Relaxed structures from a DFT study of CH3C(CH3)N adsorbed on Si-terminated NiSi2(111)

They can include metastable forms and reference structures, such as a clean host or a free molecule. Learned potentials proposed many of the starting structures, and made any amorphous part.

A slab (C3H6NNi36Si72), relaxed in rev-vdW-DF2 with the first 54 atoms held:
118
Lattice="11.5344 0 0 -5.7672 9.9891 0 0 0 30" pbc="T T F"
Si 0 2.22 6
Si 3.845 2.22 6
Si 7.69 2.22 6
Si -1.922 5.55 6
Si 1.922 5.55 6
Si 5.767 5.55 6
Si -3.845 8.879 6
Si 0 8.879 6
Si 3.845 8.879 6
Ni 1.922 1.11 6.785
Ni 5.767 1.11 6.785
Ni 9.612 1.11 6.785
Ni 0 4.44 6.785
Ni 3.845 4.44 6.785
Ni 7.69 4.44 6.785
Ni -1.922 7.769 6.785
Ni 1.922 7.769 6.785
Ni 5.767 7.769 6.785
Si 0 0 7.57
Si 3.845 0 7.57
Si 7.69 0 7.57
Si -1.922 3.33 7.57
Si 1.922 3.33 7.57
Si 5.767 3.33 7.57
Si -3.845 6.659 7.57
Si 0 6.659 7.57
Si 3.845 6.659 7.57
Si 1.922 1.11 9.139
Si 5.767 1.11 9.139
Si 9.612 1.11 9.139
Si 0 4.44 9.139
Si 3.845 4.44 9.139
Si 7.69 4.44 9.139
Si -1.922 7.769 9.139
Si 1.922 7.769 9.139
Si 5.767 7.769 9.139
Ni 0 0 9.924
Ni 3.845 0 9.924
Ni 7.69 0 9.924
Ni -1.922 3.33 9.924
Ni 1.922 3.33 9.924
Ni 5.767 3.33 9.924
Ni -3.845 6.659 9.924
Ni 0 6.659 9.924
Ni 3.845 6.659 9.924
Si 0 2.22 10.709
Si 3.845 2.22 10.709
Si 7.69 2.22 10.709
Si -1.922 5.55 10.709
Si 1.922 5.55 10.709
Si 5.767 5.55 10.709
Si -3.845 8.879 10.709
Si 0 8.879 10.709
Si 3.845 8.879 10.709
Si -1.889 3.313 12.274
Si 1.957 3.311 12.273
Si 5.8 3.312 12.277
Si -3.811 6.639 12.273
Si 0.034 6.641 12.279
Si 3.877 6.639 12.272
Si -5.735 9.966 12.265
Si -1.889 9.972 12.273
Si 1.955 9.97 12.273
Ni 0.036 2.191 13.054
Ni 3.878 2.199 13.062
Ni 7.729 2.199 13.06
Ni -1.887 5.529 13.067
Ni 1.96 5.528 13.063
Ni 5.803 5.533 13.063
Ni -3.812 8.859 13.058
Ni 0.036 8.862 13.063
Ni 3.881 8.858 13.062
Si 9.651 1.086 13.85
Si 0.04 4.415 13.83
Si -1.884 7.747 13.842
Si 1.959 1.086 13.851
Si 5.806 1.092 13.85
Si 3.885 4.42 13.854
Si 7.727 4.419 13.855
Si 1.957 7.744 13.851
Si 5.805 7.749 13.856
Si 0.057 2.187 15.43
Si 3.894 2.191 15.444
Si 7.755 2.194 15.441
Si 5.826 5.529 15.448
Si -3.794 8.847 15.436
Si 3.896 8.84 15.439
Si -1.865 5.52 15.471
Si 1.986 5.515 15.465
Si 0.054 8.86 15.458
Ni 0.062 4.399 16.103
Ni 1.975 7.738 16.143
Ni -1.876 7.75 16.128
Ni 1.975 1.077 16.159
Ni 5.827 1.094 16.155
Ni 9.672 1.075 16.157
Ni 3.912 4.407 16.159
Ni 7.743 4.41 16.16
Ni 5.82 7.741 16.168
Si -1.853 3.304 16.891
Si 1.969 3.305 16.893
Si 5.826 3.303 16.867
Si -3.778 6.636 16.903
Si 0.04 6.63 16.95
Si 3.884 6.633 16.906
Si -5.711 9.96 16.861
Si -1.868 9.957 16.88
Si 1.98 9.955 16.872
N -0.104 6.379 18.637
H 1.02 8.799 19.258
H -0.729 9.021 19.362
C -0.084 7.02 19.742
C 0.127 8.505 19.836
H -0.478 5.214 20.849
H 0.225 8.86 20.87
C -0.312 6.281 21.033
H -1.181 6.709 21.559
H 0.555 6.414 21.702

A slab (C3H6NNi36Si72), relaxed in rev-vdW-DF2 with the first 54 atoms held:
118
Lattice="11.5344 0 0 -5.7672 9.9891 0 0 0 30" pbc="T T F"
Si 0 2.22 6
Si 3.845 2.22 6
Si 7.69 2.22 6
Si -1.922 5.55 6
Si 1.922 5.55 6
Si 5.767 5.55 6
Si -3.845 8.879 6
Si 0 8.879 6
Si 3.845 8.879 6
Ni 1.922 1.11 6.785
Ni 5.767 1.11 6.785
Ni 9.612 1.11 6.785
Ni 0 4.44 6.785
Ni 3.845 4.44 6.785
Ni 7.69 4.44 6.785
Ni -1.922 7.769 6.785
Ni 1.922 7.769 6.785
Ni 5.767 7.769 6.785
Si 0 0 7.57
Si 3.845 0 7.57
Si 7.69 0 7.57
Si -1.922 3.33 7.57
Si 1.922 3.33 7.57
Si 5.767 3.33 7.57
Si -3.845 6.659 7.57
Si 0 6.659 7.57
Si 3.845 6.659 7.57
Si 1.922 1.11 9.139
Si 5.767 1.11 9.139
Si 9.612 1.11 9.139
Si 0 4.44 9.139
Si 3.845 4.44 9.139
Si 7.69 4.44 9.139
Si -1.922 7.769 9.139
Si 1.922 7.769 9.139
Si 5.767 7.769 9.139
Ni 0 0 9.924
Ni 3.845 0 9.924
Ni 7.69 0 9.924
Ni -1.922 3.33 9.924
Ni 1.922 3.33 9.924
Ni 5.767 3.33 9.924
Ni -3.845 6.659 9.924
Ni 0 6.659 9.924
Ni 3.845 6.659 9.924
Si 0 2.22 10.709
Si 3.845 2.22 10.709
Si 7.69 2.22 10.709
Si -1.922 5.55 10.709
Si 1.922 5.55 10.709
Si 5.767 5.55 10.709
Si -3.845 8.879 10.709
Si 0 8.879 10.709
Si 3.845 8.879 10.709
Si -1.89 3.312 12.274
Si 1.954 3.31 12.273
Si 5.796 3.308 12.265
Si -3.812 6.639 12.273
Si 0.033 6.64 12.277
Si 3.877 6.641 12.274
Si -5.732 9.971 12.279
Si -1.89 9.968 12.272
Si 1.955 9.969 12.273
Ni 0.035 2.203 13.062
Ni 3.879 2.198 13.064
Ni 7.717 2.203 13.054
Ni -1.89 5.528 13.064
Ni 1.961 5.528 13.062
Ni 5.801 5.52 13.056
Ni -3.807 8.857 13.06
Ni 0.036 8.862 13.064
Ni 3.88 8.859 13.066
Si 9.647 1.091 13.829
Si 5.807 7.745 13.832
Si 1.954 1.083 13.852
Si 5.803 1.089 13.856
Si 0.039 4.419 13.855
Si 3.883 4.415 13.855
Si 7.725 4.417 13.853
Si -1.883 7.748 13.854
Si 1.96 7.747 13.855
Si 3.889 2.181 15.443
Si 7.737 2.192 15.432
Si -1.872 5.513 15.448
Si 1.987 5.519 15.445
Si 5.823 5.514 15.433
Si 0.061 8.855 15.446
Si 0.053 2.198 15.462
Si -3.777 8.839 15.458
Si 3.905 8.85 15.466
Ni 1.967 1.07 16.143
Ni 9.654 1.095 16.107
Ni 5.833 7.724 16.111
Ni 5.818 1.081 16.166
Ni 0.06 4.421 16.16
Ni 3.902 4.404 16.165
Ni 7.741 4.407 16.163
Ni -1.851 7.732 16.158
Ni 1.981 7.738 16.163
Si -1.866 3.291 16.894
Si 1.973 3.287 16.887
Si 5.822 3.298 16.862
Si -3.796 6.636 16.895
Si 0.061 6.631 16.867
Si 3.916 6.638 16.894
Si -1.882 9.959 16.893
Si 1.991 9.967 16.895
Si 5.78 9.935 16.951
N 5.385 9.748 18.607
H 1.816 1.089 19.247
C -0.018 0.072 19.789
C 1.19 0.905 20.128
H 0.863 1.875 20.539
H 4.039 9.047 20.615
H 1.79 0.416 20.913
C 4.922 9.597 20.959
H 10.375 0.471 21.569
H 5.525 8.95 21.617

A slab (C3H6NNi36Si72), relaxed in rev-vdW-DF2 with the first 54 atoms held:
118
Lattice="11.5344 0 0 -5.7672 9.9891 0 0 0 30" pbc="T T F"
Si 0 2.22 6
Si 3.845 2.22 6
Si 7.69 2.22 6
Si -1.922 5.55 6
Si 1.922 5.55 6
Si 5.767 5.55 6
Si -3.845 8.879 6
Si 0 8.879 6
Si 3.845 8.879 6
Ni 1.922 1.11 6.785
Ni 5.767 1.11 6.785
Ni 9.612 1.11 6.785
Ni 0 4.44 6.785
Ni 3.845 4.44 6.785
Ni 7.69 4.44 6.785
Ni -1.922 7.769 6.785
Ni 1.922 7.769 6.785
Ni 5.767 7.769 6.785
Si 0 0 7.57
Si 3.845 0 7.57
Si 7.69 0 7.57
Si -1.922 3.33 7.57
Si 1.922 3.33 7.57
Si 5.767 3.33 7.57
Si -3.845 6.659 7.57
Si 0 6.659 7.57
Si 3.845 6.659 7.57
Si 1.922 1.11 9.139
Si 5.767 1.11 9.139
Si 9.612 1.11 9.139
Si 0 4.44 9.139
Si 3.845 4.44 9.139
Si 7.69 4.44 9.139
Si -1.922 7.769 9.139
Si 1.922 7.769 9.139
Si 5.767 7.769 9.139
Ni 0 0 9.924
Ni 3.845 0 9.924
Ni 7.69 0 9.924
Ni -1.922 3.33 9.924
Ni 1.922 3.33 9.924
Ni 5.767 3.33 9.924
Ni -3.845 6.659 9.924
Ni 0 6.659 9.924
Ni 3.845 6.659 9.924
Si 0 2.22 10.709
Si 3.845 2.22 10.709
Si 7.69 2.22 10.709
Si -1.922 5.55 10.709
Si 1.922 5.55 10.709
Si 5.767 5.55 10.709
Si -3.845 8.879 10.709
Si 0 8.879 10.709
Si 3.845 8.879 10.709
Si -1.889 3.311 12.274
Si 1.956 3.309 12.273
Si 5.801 3.31 12.277
Si -3.812 6.638 12.273
Si 0.035 6.641 12.279
Si 3.877 6.637 12.272
Si -5.738 9.966 12.265
Si -1.889 9.971 12.273
Si 1.954 9.969 12.273
Ni 0.034 2.189 13.055
Ni 3.878 2.198 13.064
Ni 7.729 2.197 13.063
Ni -1.886 5.528 13.066
Ni 1.961 5.526 13.06
Ni 5.804 5.531 13.063
Ni -3.816 8.861 13.055
Ni 0.036 8.862 13.062
Ni 3.88 8.856 13.064
Si 0.04 4.413 13.83
Si -1.886 7.749 13.831
Si 1.958 1.085 13.853
Si 5.806 1.089 13.855
Si 9.65 1.085 13.856
Si 3.884 4.418 13.853
Si 7.728 4.417 13.855
Si 1.954 7.742 13.852
Si 5.804 7.748 13.855
Si 0.056 2.182 15.432
Si 3.895 2.183 15.448
Si 7.755 2.188 15.446
Si 5.829 5.524 15.445
Si -3.795 8.849 15.432
Si 3.889 8.839 15.443
Si -1.862 5.519 15.466
Si 1.989 5.508 15.459
Si 0.055 8.858 15.462
Ni 0.066 4.391 16.109
Ni 1.968 7.729 16.143
Ni -1.878 7.753 16.11
Ni 1.975 1.075 16.163
Ni 5.827 1.091 16.16
Ni 9.669 1.073 16.165
Ni 3.916 4.402 16.158
Ni 7.748 4.407 16.163
Ni 5.819 7.739 16.166
Si -1.851 3.307 16.894
Si 1.971 3.304 16.894
Si 5.829 3.301 16.867
Si -3.775 6.636 16.896
Si 3.887 6.628 16.891
Si -1.865 9.948 16.895
Si 1.973 9.944 16.89
Si -5.712 9.956 16.862
Si 0.014 6.602 16.951
N -0.361 6.384 18.607
H 1.874 7.653 19.242
C 0.045 6.631 19.791
C 1.283 7.417 20.134
H -1.678 5.642 20.621
H 0.996 8.358 20.632
H 1.906 6.859 20.852
C -0.754 6.12 20.962
H -0.155 5.39 21.532
H -0.992 6.942 21.657

A slab (C3H6NNi36Si72), relaxed in rev-vdW-DF2 with the first 54 atoms held:
118
Lattice="11.5344 0 0 -5.7672 9.9891 0 0 0 30" pbc="T T F"
Si 0 2.22 6
Si 3.845 2.22 6
Si 7.69 2.22 6
Si -1.922 5.55 6
Si 1.922 5.55 6
Si 5.767 5.55 6
Si -3.845 8.879 6
Si 0 8.879 6
Si 3.845 8.879 6
Ni 1.922 1.11 6.785
Ni 5.767 1.11 6.785
Ni 9.612 1.11 6.785
Ni 0 4.44 6.785
Ni 3.845 4.44 6.785
Ni 7.69 4.44 6.785
Ni -1.922 7.769 6.785
Ni 1.922 7.769 6.785
Ni 5.767 7.769 6.785
Si 0 0 7.57
Si 3.845 0 7.57
Si 7.69 0 7.57
Si -1.922 3.33 7.57
Si 1.922 3.33 7.57
Si 5.767 3.33 7.57
Si -3.845 6.659 7.57
Si 0 6.659 7.57
Si 3.845 6.659 7.57
Si 1.922 1.11 9.139
Si 5.767 1.11 9.139
Si 9.612 1.11 9.139
Si 0 4.44 9.139
Si 3.845 4.44 9.139
Si 7.69 4.44 9.139
Si -1.922 7.769 9.139
Si 1.922 7.769 9.139
Si 5.767 7.769 9.139
Ni 0 0 9.924
Ni 3.845 0 9.924
Ni 7.69 0 9.924
Ni -1.922 3.33 9.924
Ni 1.922 3.33 9.924
Ni 5.767 3.33 9.924
Ni -3.845 6.659 9.924
Ni 0 6.659 9.924
Ni 3.845 6.659 9.924
Si 0 2.22 10.709
Si 3.845 2.22 10.709
Si 7.69 2.22 10.709
Si -1.922 5.55 10.709
Si 1.922 5.55 10.709
Si 5.767 5.55 10.709
Si -3.845 8.879 10.709
Si 0 8.879 10.709
Si 3.845 8.879 10.709
Si -1.889 3.309 12.273
Si 1.954 3.312 12.279
Si 5.801 3.31 12.273
Si -3.807 6.638 12.265
Si 0.035 6.642 12.273
Si 3.879 6.641 12.274
Si -5.734 9.97 12.274
Si -1.888 9.971 12.273
Si 1.957 9.97 12.277
Ni 0.033 2.198 13.061
Ni 3.881 2.2 13.065
Ni 7.725 2.202 13.063
Ni -1.884 5.528 13.063
Ni 1.958 5.533 13.061
Ni 5.812 5.532 13.055
Ni -3.807 8.851 13.056
Ni 0.033 8.858 13.063
Ni 3.884 8.857 13.063
Si 1.96 1.086 13.832
Si 3.885 4.42 13.83
Si 5.805 1.089 13.854
Si 9.649 1.088 13.854
Si 0.045 4.414 13.852
Si 7.73 4.419 13.855
Si -1.884 7.745 13.855
Si 1.96 7.749 13.854
Si 5.808 7.746 13.854
Si 7.742 2.196 15.445
Si -1.857 5.512 15.443
Si 5.828 5.52 15.432
Si -3.788 8.844 15.433
Si 0.048 8.847 15.445
Si 3.908 8.844 15.449
Si 0.047 2.181 15.461
Si 3.899 2.19 15.464
Si 1.981 5.529 15.461
Ni 1.971 1.064 16.111
Ni 0.066 4.402 16.142
Ni 3.912 4.423 16.109
Ni 5.823 1.078 16.16
Ni 9.655 1.073 16.159
Ni 7.75 4.41 16.166
Ni -1.866 7.734 16.165
Ni 5.828 7.736 16.163
Ni 1.977 7.751 16.159
Si -1.853 3.3 16.891
Si 5.808 3.307 16.893
Si -3.788 6.628 16.861
Si 0.061 6.616 16.889
Si 3.899 6.618 16.895
Si -5.703 9.965 16.895
Si -1.881 9.967 16.893
Si 1.973 9.961 16.866
Si 2.023 3.274 16.951
N 2.388 3.074 18.611
H 0.16 4.356 19.236
C 1.985 3.33 19.794
C 0.728 4.087 20.134
H 3.715 2.354 20.625
H 0.984 5.007 20.686
H 0.091 3.487 20.804
C 2.805 2.859 20.967
H 2.212 2.167 21.588
H 3.073 3.71 21.613

A slab (C3H6NNi36Si72), relaxed in rev-vdW-DF2 with the first 54 atoms held:
118
Lattice="11.5344 0 0 -5.7672 9.9891 0 0 0 30" pbc="T T F"
Si 0 2.22 6
Si 3.845 2.22 6
Si 7.69 2.22 6
Si -1.922 5.55 6
Si 1.922 5.55 6
Si 5.767 5.55 6
Si -3.845 8.879 6
Si 0 8.879 6
Si 3.845 8.879 6
Ni 1.922 1.11 6.785
Ni 5.767 1.11 6.785
Ni 9.612 1.11 6.785
Ni 0 4.44 6.785
Ni 3.845 4.44 6.785
Ni 7.69 4.44 6.785
Ni -1.922 7.769 6.785
Ni 1.922 7.769 6.785
Ni 5.767 7.769 6.785
Si 0 0 7.57
Si 3.845 0 7.57
Si 7.69 0 7.57
Si -1.922 3.33 7.57
Si 1.922 3.33 7.57
Si 5.767 3.33 7.57
Si -3.845 6.659 7.57
Si 0 6.659 7.57
Si 3.845 6.659 7.57
Si 1.922 1.11 9.139
Si 5.767 1.11 9.139
Si 9.612 1.11 9.139
Si 0 4.44 9.139
Si 3.845 4.44 9.139
Si 7.69 4.44 9.139
Si -1.922 7.769 9.139
Si 1.922 7.769 9.139
Si 5.767 7.769 9.139
Ni 0 0 9.924
Ni 3.845 0 9.924
Ni 7.69 0 9.924
Ni -1.922 3.33 9.924
Ni 1.922 3.33 9.924
Ni 5.767 3.33 9.924
Ni -3.845 6.659 9.924
Ni 0 6.659 9.924
Ni 3.845 6.659 9.924
Si 0 2.22 10.709
Si 3.845 2.22 10.709
Si 7.69 2.22 10.709
Si -1.922 5.55 10.709
Si 1.922 5.55 10.709
Si 5.767 5.55 10.709
Si -3.845 8.879 10.709
Si 0 8.879 10.709
Si 3.845 8.879 10.709
Si -1.887 3.312 12.265
Si 1.954 3.317 12.274
Si 5.794 3.314 12.275
Si -3.822 6.638 12.275
Si 0.035 6.638 12.277
Si 3.872 6.637 12.275
Si -5.733 9.969 12.268
Si -1.892 9.979 12.275
Si 1.955 9.967 12.265
Ni 7.731 2.196 13.036
Ni 0.034 2.201 13.056
Ni 3.874 2.217 13.083
Ni -1.895 5.531 13.057
Ni 1.965 5.525 13.091
Ni 5.783 5.525 13.084
Ni -3.808 8.858 13.058
Ni 0.03 8.863 13.057
Ni 3.878 8.859 13.056
Si 1.956 1.086 13.846
Si 5.804 1.094 13.838
Si 9.657 1.083 13.837
Si 0.028 4.419 13.846
Si 7.72 4.415 13.839
Si 1.954 7.754 13.847
Si 5.804 7.751 13.846
Si 3.874 4.422 13.936
Si -1.886 7.748 13.851
Si 7.825 2.141 15.391
Si 0.067 2.191 15.426
Si -1.887 5.523 15.439
Si -3.777 8.839 15.44
Si 3.903 8.834 15.427
Si 0.04 8.858 15.439
Si 3.901 2.196 15.456
Si 1.972 5.52 15.484
Si 5.814 5.511 15.457
Ni 1.994 1.069 16.145
Ni 5.851 1.093 16.137
Ni 0.024 4.414 16.143
Ni 7.743 4.374 16.139
Ni 5.838 7.726 16.145
Ni 1.956 7.759 16.143
Ni 9.713 1.051 16.156
Ni -1.872 7.739 16.159
Ni 3.873 4.422 16.279
Si 5.904 3.248 16.853
Si -1.884 3.279 16.891
Si 1.888 3.269 16.919
Si -3.784 6.605 16.919
Si 0.042 6.634 16.882
Si 3.881 6.718 16.921
Si -5.687 9.942 16.857
Si -1.845 9.962 16.92
Si 1.985 9.979 16.891
N 4.793 3.878 18.061
C 4.66 3.904 19.336
H 2.874 5.116 19.278
H 6.401 2.666 19.681
C 3.484 4.557 19.997
C 5.687 3.282 20.241
H 2.857 3.783 20.472
H 6.241 4.079 20.766
H 3.824 5.231 20.799
H 5.199 2.669 21.014
